Relaxed surfaces of Zr2HfNi2 (C2/m)

Miller indices refer to the conventional cell with roughly a = 12.7 Å, b = 3.3 Å, c = 9.0 Å, beta = 108.8°. A slab's termination, or an adsorbate's site, needn't be the most stable one. Unless it was free, the lattice is the bulk crystal's, which may come from another functional.

A (001) slab (4 Hf, 8 Ni and 8 Zr atoms), relaxed in r2SCAN:
20
Lattice="3.2846 0 0 -1.6423 6.3599 0 0 0 30.1236" pbc="T T F"
Zr 1.642 5.709 7.641
Hf 1.642 2.228 8.001
Ni 0 3.986 8.687
Ni 1.642 0.042 9.47
Zr 0 1.735 10.802
Zr 1.642 4.633 10.801
Ni 0 6.345 12.032
Ni 1.642 2.421 12.832
Hf 0 4.207 13.627
Zr 0 0.708 14.077
Zr 1.642 2.755 16.047
Hf 0 5.616 16.497
Ni 0 1.042 17.291
Ni 0 3.478 18.092
Zr 1.642 1.728 19.322
Zr 1.642 5.19 19.323
Ni 0 3.421 20.653
Ni 0 5.837 21.437
Hf 0 1.235 22.122
Zr 1.642 4.114 22.483

A (10-1) slab (6 Hf, 12 Ni and 12 Zr atoms), relaxed in r2SCAN:
30
Lattice="3.2846 0 0 0 13.0233 0 0 0 27.3607" pbc="T T F"
Zr 0 10.472 7.75
Zr 0 1.256 8.42
Ni 1.642 12.184 8.52
Hf 0 4.882 9.057
Ni 1.642 3.1 9.409
Ni 1.642 9.854 9.619
Hf 0 7.948 10.114
Ni 1.642 0.798 10.447
Zr 0 11.782 10.703
Zr 0 2.713 11.527
Zr 1.642 5.498 11.657
Zr 1.642 9.476 12.542
Ni 0 7.404 12.682
Hf 1.642 0.258 13.097
Ni 0 11.376 13.559
Ni 0 5.077 13.802
Hf 1.642 3.171 14.264
Ni 0 9.048 14.678
Zr 1.642 6.976 14.819
Zr 1.642 10.954 15.704
Zr 0 0.716 15.833
Zr 0 4.671 16.658
Ni 1.642 2.631 16.914
Hf 0 8.504 17.247
Ni 1.642 6.598 17.742
Ni 1.642 0.329 17.952
Hf 0 11.571 18.304
Ni 1.642 4.269 18.841
Zr 0 2.174 18.941
Zr 0 5.98 19.611

A (20-3) slab (8 Hf, 16 Ni and 16 Zr atoms), relaxed in r2SCAN:
40
Lattice="3.2846 0 0 1.6423 18.3031 0 0 0 29.0502" pbc="T T F"
Zr 3.285 10.678 7.74
Ni 1.642 12.117 8.934
Zr 3.285 14.169 9.313
Ni 1.642 9.578 9.395
Hf 3.285 7.7 9.546
Zr 1.642 4.956 10.629
Ni 1.642 15.73 10.695
Hf 3.285 17.545 10.749
Zr 3.285 11.185 10.943
Ni 1.642 13.249 11.184
Ni 3.285 6.457 11.869
Zr 1.642 8.571 12.258
Ni 3.285 3.962 12.361
Hf 1.642 2.009 12.487
Zr 3.285 14.867 12.663
Zr 1.642 17.554 13.398
Hf 1.642 12.109 13.616
Ni 3.285 10.146 13.677
Zr 1.642 5.557 13.906
Ni 3.285 7.607 14.195
Ni 1.642 0.883 14.855
Zr 3.285 2.933 15.144
Hf 1.642 14.684 15.434
Ni 3.285 16.647 15.373
Zr 1.642 9.239 15.652
Zr 3.285 11.926 16.387
Hf 3.285 6.481 16.564
Ni 1.642 4.528 16.689
Zr 1.642 18.222 16.792
Ni 1.642 2.033 17.181
Ni 1.642 13.545 17.866
Zr 3.285 15.608 18.107
Hf 3.285 9.248 18.301
Zr 3.285 3.535 18.422
Ni 1.642 11.063 18.356
Hf 1.642 0.79 19.505
Zr 3.285 12.624 19.737
Ni 1.642 17.215 19.655
Ni 1.642 14.676 20.116
Zr 3.285 16.115 21.31

A (20-1) slab (6 Hf, 12 Ni and 12 Zr atoms), relaxed in r2SCAN:
30
Lattice="3.2846 0 0 1.6423 9.2254 0 0 0 32.4271" pbc="T T F"
Hf 3.285 4.215 7.814
Zr 3.285 0.629 8.812
Ni 1.642 2.74 8.845
Zr 1.642 5.903 9.759
Ni 3.285 8.043 9.782
Ni 1.642 1.143 10.814
Zr 3.285 3.391 10.909
Ni 3.285 6.456 11.85
Zr 1.642 8.549 11.866
Hf 1.642 5.011 13.162
Hf 1.642 1.827 13.371
Zr 3.285 7.495 14.638
Ni 3.285 0.395 14.702
Zr 3.285 3.514 15.64
Ni 1.642 5.666 15.726
Ni 1.642 8.01 16.701
Zr 1.642 0.937 16.787
Ni 1.642 4.055 17.725
Zr 3.285 6.181 17.789
Hf 3.285 2.623 19.056
Hf 1.642 8.665 19.265
Zr 1.642 5.127 20.561
Ni 3.285 7.22 20.577
Zr 1.642 1.06 21.518
Ni 3.285 3.307 21.614
Ni 3.285 5.633 22.646
Zr 1.642 7.773 22.668
Ni 3.285 1.711 23.582
Zr 1.642 3.822 23.615
Hf 1.642 0.235 24.613
